Relaxed structures from a DFT study of BuSH adsorbed on TiN(111), with a full layer of O in the places of the next N

They can include metastable forms and reference structures, such as a clean host or a free molecule. Learned potentials proposed many of the starting structures, and made any amorphous part.

A slab (C4H10N36O24STi48), relaxed in r2SCAN+rVV10 with the first 48 atoms held:
123
Lattice="10.3475 0 0 -5.1737 8.9612 0 0 0 30" pbc="T T F"
O 1.725 0 5
O 6.898 0 5
O -0.862 1.494 5
O 4.311 1.494 5
O 1.725 2.987 5
O 6.898 2.987 5
O -0.862 4.481 5
O 4.311 4.481 5
O -3.449 5.974 5
O 1.725 5.974 5
O -0.862 7.468 5
O 4.311 7.468 5
Ti 3.449 0 5.95
Ti 8.623 0 5.95
Ti 0.862 1.494 5.95
Ti 6.036 1.494 5.95
Ti -1.725 2.987 5.95
Ti 3.449 2.987 5.95
Ti 0.862 4.481 5.95
Ti 6.036 4.481 5.95
Ti -1.725 5.974 5.95
Ti 3.449 5.974 5.95
Ti -4.311 7.468 5.95
Ti 0.862 7.468 5.95
N 0 0 7.17
N 5.174 0 7.17
N 2.587 1.494 7.17
N 7.761 1.494 7.17
N 0 2.987 7.17
N 5.174 2.987 7.17
N -2.587 4.481 7.17
N 2.587 4.481 7.17
N 0 5.974 7.17
N 5.174 5.974 7.17
N -2.587 7.468 7.17
N 2.587 7.468 7.17
Ti 1.725 0 8.389
Ti 6.898 0 8.389
Ti -0.862 1.494 8.389
Ti 4.311 1.494 8.389
Ti 1.725 2.987 8.389
Ti 6.898 2.987 8.389
Ti -0.862 4.481 8.389
Ti 4.311 4.481 8.389
Ti -3.449 5.974 8.389
Ti 1.725 5.974 8.389
Ti -0.862 7.468 8.389
Ti 4.311 7.468 8.389
N 3.445 0 9.616
N 8.627 0 9.616
N 0.864 1.49 9.616
N 6.037 1.495 9.609
N -1.722 2.983 9.594
N 3.452 2.993 9.594
N 0.864 4.482 9.608
N 6.036 4.487 9.614
N -1.726 5.978 9.614
N 3.454 5.978 9.615
N -4.311 7.471 9.607
N 0.859 7.469 9.595
Ti 2.601 1.521 10.806
Ti 7.772 1.508 10.825
Ti -0.017 2.987 10.82
Ti 5.157 2.995 10.818
Ti -2.571 4.46 10.801
Ti 2.602 4.471 10.82
Ti 0.008 5.992 10.823
Ti -2.621 7.472 10.847
Ti 2.561 7.471 10.805
Ti 0.009 8.947 10.819
Ti 5.194 6.01 10.854
Ti -5.154 8.935 10.85
N -0.866 1.506 12.048
N 4.31 1.508 12.05
N 1.738 2.992 12.05
N 6.91 2.984 12.047
N -0.862 4.47 12.047
N 4.305 4.471 12.047
N 1.717 5.985 12.05
N -0.848 7.472 12.045
N -3.457 5.993 12.078
N 4.333 7.471 12.085
N -3.458 8.947 12.087
N 1.716 8.956 12.052
Ti 3.461 0.029 13.228
Ti 8.602 0.006 13.226
Ti 0.88 1.521 13.232
Ti 6.055 4.469 13.212
Ti -1.71 5.957 13.212
Ti 3.431 5.984 13.221
Ti 6.046 1.501 13.285
Ti 0.865 4.493 13.278
Ti -1.714 2.997 13.353
Ti 3.457 3.001 13.37
Ti 0.867 7.48 13.36
Ti -4.308 7.475 13.872
O 2.592 1.502 14.227
O 7.758 1.511 14.23
O -0.008 2.998 14.23
O 5.167 2.982 14.231
O -2.586 4.479 14.225
O 2.584 4.47 14.232
O 0.01 5.98 14.229
O 2.585 7.467 14.234
O 0.009 8.96 14.228
O 10.308 0.066 14.274
O 5.142 5.912 14.264
O -2.51 7.466 14.262
H -1.775 6.237 16.305
H 6.249 5.162 16.361
H 0.241 4.776 16.648
S -4.308 7.546 16.553
H -2.07 3.792 16.713
H 4.714 7.342 16.662
C 6.597 5.891 17.094
C -2.235 5.869 17.226
C -1.72 4.46 17.506
C -0.199 4.416 17.58
H 0.161 3.4 17.747
H -1.924 6.55 18.025
H 6.113 5.687 18.05
H -2.154 4.089 18.442
H 0.174 5.046 18.391

A slab (C4H10N36O24STi48), relaxed in r2SCAN+rVV10 with the first 48 atoms held:
123
Lattice="10.3475 0 0 -5.1737 8.9612 0 0 0 30" pbc="T T F"
O 1.725 0 5
O 6.898 0 5
O -0.862 1.494 5
O 4.311 1.494 5
O 1.725 2.987 5
O 6.898 2.987 5
O -0.862 4.481 5
O 4.311 4.481 5
O -3.449 5.974 5
O 1.725 5.974 5
O -0.862 7.468 5
O 4.311 7.468 5
Ti 3.449 0 5.95
Ti 8.623 0 5.95
Ti 0.862 1.494 5.95
Ti 6.036 1.494 5.95
Ti -1.725 2.987 5.95
Ti 3.449 2.987 5.95
Ti 0.862 4.481 5.95
Ti 6.036 4.481 5.95
Ti -1.725 5.974 5.95
Ti 3.449 5.974 5.95
Ti -4.311 7.468 5.95
Ti 0.862 7.468 5.95
N 0 0 7.17
N 5.174 0 7.17
N 2.587 1.494 7.17
N 7.761 1.494 7.17
N 0 2.987 7.17
N 5.174 2.987 7.17
N -2.587 4.481 7.17
N 2.587 4.481 7.17
N 0 5.974 7.17
N 5.174 5.974 7.17
N -2.587 7.468 7.17
N 2.587 7.468 7.17
Ti 1.725 0 8.389
Ti 6.898 0 8.389
Ti -0.862 1.494 8.389
Ti 4.311 1.494 8.389
Ti 1.725 2.987 8.389
Ti 6.898 2.987 8.389
Ti -0.862 4.481 8.389
Ti 4.311 4.481 8.389
Ti -3.449 5.974 8.389
Ti 1.725 5.974 8.389
Ti -0.862 7.468 8.389
Ti 4.311 7.468 8.389
N 3.445 -0.001 9.616
N 8.626 0.001 9.614
N 0.864 1.49 9.615
N 6.036 1.497 9.608
N -1.722 2.985 9.594
N 3.453 2.993 9.594
N 0.864 4.483 9.609
N 6.037 4.487 9.616
N -1.727 5.978 9.616
N 3.455 5.977 9.615
N -4.31 7.469 9.608
N 0.857 7.468 9.594
Ti 2.604 1.52 10.803
Ti 7.772 1.509 10.822
Ti -0.016 2.987 10.818
Ti 5.158 2.997 10.823
Ti -2.572 4.461 10.807
Ti 2.602 4.471 10.82
Ti 0.006 5.991 10.826
Ti 2.56 7.47 10.799
Ti -5.154 8.933 10.845
Ti 0.008 8.948 10.818
Ti 5.194 6.01 10.857
Ti -2.62 7.471 10.851
N -0.867 1.507 12.041
N 4.31 1.509 12.049
N 1.739 2.993 12.048
N 1.716 5.983 12.049
N -0.849 7.47 12.048
N 1.714 8.955 12.047
N 6.909 2.987 12.051
N -0.862 4.471 12.052
N 4.307 4.472 12.051
N -3.458 5.995 12.091
N 4.328 7.468 12.076
N -3.455 8.946 12.083
Ti 3.465 0.031 13.225
Ti 8.604 0.003 13.208
Ti 0.883 1.517 13.218
Ti 6.053 4.47 13.23
Ti -1.71 5.958 13.23
Ti 3.43 5.982 13.217
Ti 6.048 1.504 13.284
Ti 0.862 4.49 13.287
Ti -1.716 2.998 13.351
Ti 3.456 2.999 13.367
Ti 0.865 7.48 13.357
Ti -4.301 7.469 13.887
O 5.188 0 14.229
O 2.588 1.498 14.231
O 7.763 1.503 14.225
O -0.006 2.988 14.229
O 5.165 2.976 14.233
O -2.584 4.475 14.231
O 2.582 4.468 14.23
O 0.016 5.979 14.228
O 2.582 7.471 14.228
O 10.309 0.062 14.252
O 5.131 5.92 14.279
O -2.501 7.475 14.275
H 3.757 7.508 16.285
H 9.713 0.972 16.358
H 7.311 0.358 16.632
S -4.234 7.453 16.551
H 7.981 2.775 16.688
H -3.674 8.669 16.694
C 4.412 7.905 17.062
C 9.366 0.438 17.245
C 7.89 0.758 17.471
C 7.647 2.256 17.589
H 6.586 2.475 17.722
H 4.213 7.357 17.984
H -0.385 0.797 18.092
H 7.534 0.244 18.371
H 8.188 2.68 18.439

A slab (C4H10N36O24STi48), relaxed in r2SCAN+rVV10 with the first 48 atoms held:
123
Lattice="10.3475 0 0 -5.1737 8.9612 0 0 0 30" pbc="T T F"
O 1.725 0 5
O 6.898 0 5
O -0.862 1.494 5
O 4.311 1.494 5
O 1.725 2.987 5
O 6.898 2.987 5
O -0.862 4.481 5
O 4.311 4.481 5
O -3.449 5.974 5
O 1.725 5.974 5
O -0.862 7.468 5
O 4.311 7.468 5
Ti 3.449 0 5.95
Ti 8.623 0 5.95
Ti 0.862 1.494 5.95
Ti 6.036 1.494 5.95
Ti -1.725 2.987 5.95
Ti 3.449 2.987 5.95
Ti 0.862 4.481 5.95
Ti 6.036 4.481 5.95
Ti -1.725 5.974 5.95
Ti 3.449 5.974 5.95
Ti -4.311 7.468 5.95
Ti 0.862 7.468 5.95
N 0 0 7.17
N 5.174 0 7.17
N 2.587 1.494 7.17
N 7.761 1.494 7.17
N 0 2.987 7.17
N 5.174 2.987 7.17
N -2.587 4.481 7.17
N 2.587 4.481 7.17
N 0 5.974 7.17
N 5.174 5.974 7.17
N -2.587 7.468 7.17
N 2.587 7.468 7.17
Ti 1.725 0 8.389
Ti 6.898 0 8.389
Ti -0.862 1.494 8.389
Ti 4.311 1.494 8.389
Ti 1.725 2.987 8.389
Ti 6.898 2.987 8.389
Ti -0.862 4.481 8.389
Ti 4.311 4.481 8.389
Ti -3.449 5.974 8.389
Ti 1.725 5.974 8.389
Ti -0.862 7.468 8.389
Ti 4.311 7.468 8.389
N 3.45 0.002 9.609
N 8.624 0.002 9.61
N 0.863 1.495 9.61
N 6.037 1.495 9.609
N -1.724 2.988 9.608
N 3.45 2.989 9.608
N 0.864 4.482 9.609
N 6.036 4.482 9.61
N -1.724 5.975 9.609
N 3.45 5.976 9.611
N -4.311 7.469 9.609
N 0.863 7.469 9.608
Ti 0.002 0.001 10.82
Ti 5.176 0.002 10.819
Ti 2.589 1.499 10.818
Ti 7.762 1.498 10.821
Ti 0 2.991 10.819
Ti 5.172 2.989 10.821
Ti -2.584 4.481 10.816
Ti 2.59 4.481 10.822
Ti 0.002 5.978 10.819
Ti 5.176 5.979 10.821
Ti -2.588 7.47 10.818
Ti 2.586 7.471 10.819
N 1.723 -0.001 12.059
N 6.9 0.003 12.059
N -0.862 1.496 12.058
N 4.313 1.498 12.058
N 1.727 2.989 12.059
N 6.901 2.989 12.058
N -0.861 4.481 12.057
N 4.311 4.482 12.06
N -3.451 5.98 12.058
N 1.727 5.977 12.058
N -0.859 7.47 12.053
N 4.316 7.47 12.063
Ti 3.459 0.014 13.286
Ti 8.627 0.011 13.304
Ti 0.871 1.511 13.296
Ti 6.042 1.503 13.302
Ti -1.718 2.999 13.308
Ti 3.457 2.998 13.31
Ti 0.87 4.494 13.299
Ti 6.042 4.487 13.291
Ti -1.716 5.984 13.285
Ti 3.456 5.985 13.303
Ti -4.306 7.48 13.331
Ti 0.869 7.481 13.302
O 0.001 0.007 14.224
O 2.586 1.491 14.233
O 7.763 1.498 14.23
O -0.001 2.991 14.23
O 5.174 2.987 14.23
O -2.585 4.483 14.227
O 2.587 4.48 14.23
O 0 5.979 14.222
O 5.178 5.974 14.229
O -2.583 7.468 14.225
O 2.585 7.469 14.229
O -0.002 8.959 14.23
H -3.139 5.87 16.348
H -0.895 4.715 16.427
H -3.137 8.616 16.454
H 1.238 6.067 16.589
H -1.033 7.219 16.555
H 1.406 4.479 17.339
C -0.626 5.254 17.342
C -2.88 6.392 17.271
C 0.885 5.436 17.408
C -1.376 6.583 17.381
S -3.843 7.934 17.373
H -3.254 5.787 18.1
H -0.96 4.626 18.175
H 1.183 5.913 18.344
H -1.142 7.121 18.304

A slab (C4H10N36O24STi48), relaxed in r2SCAN+rVV10 with the first 48 atoms held:
123
Lattice="10.3475 0 0 -5.1737 8.9612 0 0 0 30" pbc="T T F"
O 1.725 0 5
O 6.898 0 5
O -0.862 1.494 5
O 4.311 1.494 5
O 1.725 2.987 5
O 6.898 2.987 5
O -0.862 4.481 5
O 4.311 4.481 5
O -3.449 5.974 5
O 1.725 5.974 5
O -0.862 7.468 5
O 4.311 7.468 5
Ti 3.449 0 5.95
Ti 8.623 0 5.95
Ti 0.862 1.494 5.95
Ti 6.036 1.494 5.95
Ti -1.725 2.987 5.95
Ti 3.449 2.987 5.95
Ti 0.862 4.481 5.95
Ti 6.036 4.481 5.95
Ti -1.725 5.974 5.95
Ti 3.449 5.974 5.95
Ti -4.311 7.468 5.95
Ti 0.862 7.468 5.95
N 0 0 7.17
N 5.174 0 7.17
N 2.587 1.494 7.17
N 7.761 1.494 7.17
N 0 2.987 7.17
N 5.174 2.987 7.17
N -2.587 4.481 7.17
N 2.587 4.481 7.17
N 0 5.974 7.17
N 5.174 5.974 7.17
N -2.587 7.468 7.17
N 2.587 7.468 7.17
Ti 1.725 0 8.389
Ti 6.898 0 8.389
Ti -0.862 1.494 8.389
Ti 4.311 1.494 8.389
Ti 1.725 2.987 8.389
Ti 6.898 2.987 8.389
Ti -0.862 4.481 8.389
Ti 4.311 4.481 8.389
Ti -3.449 5.974 8.389
Ti 1.725 5.974 8.389
Ti -0.862 7.468 8.389
Ti 4.311 7.468 8.389
N 3.45 0.002 9.609
N 8.623 0.001 9.61
N 0.862 1.495 9.608
N 6.037 1.495 9.609
N -1.724 2.989 9.61
N 3.45 2.989 9.61
N 0.863 4.482 9.61
N 6.037 4.482 9.61
N -1.724 5.975 9.608
N 3.45 5.975 9.608
N -4.312 7.469 9.609
N 0.863 7.469 9.61
Ti 0.003 0.004 10.821
Ti 5.177 0.005 10.819
Ti 2.585 1.496 10.817
Ti 7.76 1.496 10.821
Ti 0.003 2.988 10.823
Ti 5.176 2.987 10.82
Ti -2.585 4.485 10.819
Ti 2.589 4.484 10.82
Ti -0.001 5.976 10.819
Ti 5.173 5.976 10.821
Ti -2.585 7.469 10.816
Ti 2.59 7.467 10.818
N 1.724 0.004 12.055
N 6.898 0.004 12.061
N -0.861 1.496 12.06
N 4.317 1.496 12.057
N 1.725 2.989 12.058
N 6.898 2.987 12.062
N -0.861 4.483 12.059
N 4.313 4.485 12.058
N -3.447 5.975 12.057
N 1.727 5.976 12.06
N -0.86 7.468 12.055
N 4.311 7.469 12.059
Ti 3.452 0.011 13.283
Ti 8.633 0.012 13.297
Ti 0.87 1.507 13.306
Ti 6.042 1.506 13.331
Ti -1.716 3 13.3
Ti 3.451 3.001 13.285
Ti 0.87 4.493 13.302
Ti 6.043 4.492 13.301
Ti -1.718 5.985 13.302
Ti 3.458 5.986 13.314
Ti -4.303 7.48 13.293
Ti 0.87 7.479 13.302
O 0.004 0.002 14.229
O 2.59 1.494 14.231
O 7.759 1.494 14.229
O 0.002 2.988 14.23
O 5.172 2.988 14.23
O -2.587 4.485 14.23
O 2.589 4.483 14.23
O -0.002 5.978 14.23
O 5.175 5.975 14.229
O -2.583 7.47 14.223
O 2.587 7.468 14.229
O -0.003 8.959 14.222
H 3.723 1.631 16.4
H -1.202 7.88 16.443
H 1.737 0.056 16.516
H -3.358 6.508 16.509
H 4.746 7.681 16.552
C -1.549 8.406 17.336
S 4.42 1.082 17.409
H 4.69 6.122 17.376
C -3.698 7.065 17.389
C 5.128 7.121 17.409
C -3.068 8.455 17.383
H -1.151 7.872 18.202
H 1.788 0.052 18.269
H -3.336 6.508 18.261
H 4.766 7.617 18.312

A slab (C4H10N36O24STi48), relaxed in rev-vdW-DF2 with the first 48 atoms held:
123
Lattice="10.362 0 0 -5.181 8.9737 0 0 0 30.042" pbc="T T F"
O 1.727 0 5.007
O 6.908 0 5.007
O -0.863 1.496 5.007
O 4.317 1.496 5.007
O 1.727 2.991 5.007
O 6.908 2.991 5.007
O -0.863 4.487 5.007
O 4.317 4.487 5.007
O -3.454 5.982 5.007
O 1.727 5.982 5.007
O -0.863 7.479 5.007
O 4.317 7.479 5.007
Ti 3.454 0 5.958
Ti 8.635 0 5.958
Ti 0.863 1.496 5.958
Ti 6.045 1.496 5.958
Ti -1.727 2.991 5.958
Ti 3.454 2.991 5.958
Ti 0.863 4.487 5.958
Ti 6.045 4.487 5.958
Ti -1.727 5.982 5.958
Ti 3.454 5.982 5.958
Ti -4.317 7.479 5.958
Ti 0.863 7.479 5.958
N 0 0 7.18
N 5.181 0 7.18
N 2.591 1.496 7.18
N 7.772 1.496 7.18
N 0 2.991 7.18
N 5.181 2.991 7.18
N -2.591 4.487 7.18
N 2.591 4.487 7.18
N 0 5.982 7.18
N 5.181 5.982 7.18
N -2.591 7.479 7.18
N 2.591 7.479 7.18
Ti 1.727 0 8.401
Ti 6.908 0 8.401
Ti -0.863 1.496 8.401
Ti 4.317 1.496 8.401
Ti 1.727 2.991 8.401
Ti 6.908 2.991 8.401
Ti -0.863 4.487 8.401
Ti 4.317 4.487 8.401
Ti -3.454 5.982 8.401
Ti 1.727 5.982 8.401
Ti -0.863 7.479 8.401
Ti 4.317 7.479 8.401
N 3.451 0 9.629
N 8.639 0 9.628
N 0.865 1.493 9.628
N 6.045 1.497 9.621
N -1.724 2.988 9.608
N 3.456 2.996 9.609
N 0.865 4.489 9.62
N 6.044 4.493 9.627
N -1.728 5.987 9.627
N 3.459 5.987 9.628
N -4.316 7.481 9.621
N 0.86 7.479 9.609
Ti 2.604 1.52 10.822
Ti 7.781 1.509 10.838
Ti -0.014 2.993 10.834
Ti 5.167 2.997 10.833
Ti -2.576 4.47 10.816
Ti 2.602 4.479 10.834
Ti 0.008 5.999 10.838
Ti 2.569 7.482 10.821
Ti 0.008 8.963 10.836
Ti 5.199 6.014 10.864
Ti -2.619 7.482 10.859
Ti -5.164 8.951 10.862
N -0.867 1.507 12.062
N 4.316 1.51 12.065
N 1.74 2.996 12.064
N 6.919 2.988 12.061
N -0.863 4.477 12.061
N 4.312 4.478 12.061
N -3.465 6.006 12.096
N 1.72 5.993 12.064
N -0.85 7.482 12.061
N 4.344 7.481 12.103
N -3.466 8.955 12.105
N 1.719 8.969 12.066
Ti 8.61 0.006 13.245
Ti 6.064 4.474 13.232
Ti -1.712 5.965 13.233
Ti 3.433 5.992 13.242
Ti 3.467 0.029 13.25
Ti 0.882 1.525 13.251
Ti 6.053 1.502 13.303
Ti 0.866 4.498 13.297
Ti -1.718 2.999 13.362
Ti 3.462 3.005 13.378
Ti 0.866 7.487 13.371
Ti -4.316 7.486 13.86
O 7.771 4.485 14.25
O -0.041 0.07 14.294
O 2.594 1.502 14.253
O 7.769 1.512 14.257
O -0.008 3.001 14.255
O 5.175 2.987 14.258
O 2.588 4.477 14.258
O 5.149 5.919 14.285
O 0.009 5.986 14.257
O -2.516 7.475 14.289
O 2.591 7.478 14.26
O 0.009 8.972 14.256
H 6.053 5.176 16.444
H -1.902 6.104 16.371
S -4.349 7.584 16.574
H 0.023 4.502 16.749
H 4.664 7.457 16.661
H 7.997 3.679 16.806
C 6.455 5.902 17.165
C -2.392 5.776 17.301
C -1.973 4.335 17.601
C -0.455 4.184 17.687
H -0.167 3.139 17.871
H 5.952 5.756 18.131
H -2.033 6.449 18.099
H 7.921 4.001 18.544
H -0.04 4.798 18.502

A slab (C4H10N36O24STi48), relaxed in vdW-DF2 with the first 48 atoms held:
123
Lattice="10.6041 0 0 -5.3021 9.1834 0 0 0 30.744" pbc="T T F"
O 1.768 0 5.124
O 7.069 0 5.124
O -0.883 1.531 5.124
O 4.418 1.531 5.124
O 1.768 3.061 5.124
O 7.069 3.061 5.124
O -0.883 4.592 5.124
O 4.418 4.592 5.124
O -3.535 6.122 5.124
O 1.768 6.122 5.124
O -0.883 7.653 5.124
O 4.418 7.653 5.124
Ti 3.534 0 6.098
Ti 8.837 0 6.098
Ti 0.883 1.531 6.098
Ti 6.186 1.531 6.098
Ti -1.768 3.061 6.098
Ti 3.534 3.061 6.098
Ti 0.883 4.592 6.098
Ti 6.186 4.592 6.098
Ti -1.768 6.122 6.098
Ti 3.534 6.122 6.098
Ti -4.418 7.653 6.098
Ti 0.883 7.653 6.098
N 0 0 7.348
N 5.302 0 7.348
N 2.651 1.531 7.348
N 7.953 1.531 7.348
N 0 3.061 7.348
N 5.302 3.061 7.348
N -2.651 4.592 7.348
N 2.651 4.592 7.348
N 0 6.122 7.348
N 5.302 6.122 7.348
N -2.651 7.653 7.348
N 2.651 7.653 7.348
Ti 1.768 0 8.597
Ti 7.069 0 8.597
Ti -0.883 1.531 8.597
Ti 4.418 1.531 8.597
Ti 1.768 3.061 8.597
Ti 7.069 3.061 8.597
Ti -0.883 4.592 8.597
Ti 4.418 4.592 8.597
Ti -3.535 6.122 8.597
Ti 1.768 6.122 8.597
Ti -0.883 7.653 8.597
Ti 4.418 7.653 8.597
N -1.76 3.05 9.826
N 3.541 3.073 9.826
N -1.769 6.127 9.85
N -4.419 7.655 9.838
N 0.872 7.655 9.825
N 8.841 0.001 9.852
N 0.882 1.527 9.854
N 6.187 1.532 9.857
N 0.884 4.592 9.857
N 6.185 4.596 9.851
N 3.539 6.125 9.852
N -1.77 9.182 9.853
Ti 7.984 1.542 11.103
Ti 2.678 1.584 11.062
Ti -0.023 3.04 11.095
Ti 5.279 3.085 11.094
Ti -2.623 4.545 11.056
Ti 2.685 4.585 11.095
Ti -0.004 6.156 11.095
Ti 2.597 7.653 11.061
Ti -0.008 9.155 11.09
Ti 5.338 6.186 11.155
Ti -2.719 7.657 11.15
Ti -5.267 9.128 11.156
N 1.796 0.052 12.308
N 4.414 1.546 12.349
N 7.082 3.06 12.35
N -0.888 4.579 12.349
N -3.505 6.074 12.301
N 1.761 6.135 12.348
N -0.876 7.656 12.347
N 4.362 7.656 12.308
N -0.885 1.538 12.358
N 1.782 3.063 12.351
N 4.416 4.588 12.353
N 1.759 9.175 12.355
Ti 3.498 0.003 13.517
Ti 0.901 1.498 13.528
Ti 6.208 4.63 13.511
Ti -1.801 6.13 13.507
Ti 3.559 6.161 13.519
Ti 3.565 9.156 13.529
Ti 6.195 1.536 13.621
Ti 0.887 4.606 13.604
Ti -1.76 3.074 13.777
Ti 3.533 3.061 13.796
Ti 0.9 7.668 13.772
O 2.659 1.541 14.588
O 7.95 1.555 14.57
O -0.015 3.08 14.575
O 5.286 3.052 14.573
O -2.645 4.588 14.592
O 2.649 4.573 14.575
O 0.014 6.137 14.564
O 2.641 7.649 14.592
O 0.014 9.174 14.57
O -0.004 0.01 14.741
O 5.303 6.119 14.715
O -2.638 7.653 14.71
Ti -4.411 7.651 15.191
H -0.621 4.595 16.87
H 7.497 5.242 16.884
H -1.274 7.004 16.918
H 1.226 6.325 16.994
S -4.119 7.324 17.73
H 1.683 4.809 17.769
C -0.465 5.186 17.776
C 1.001 5.661 17.831
C -2.908 5.857 17.761
C -1.463 6.37 17.788
H 5.34 6.623 17.903
H -0.671 4.527 18.628
H 7.439 5.308 18.666
H -1.304 6.981 18.684
H 1.205 6.198 18.762
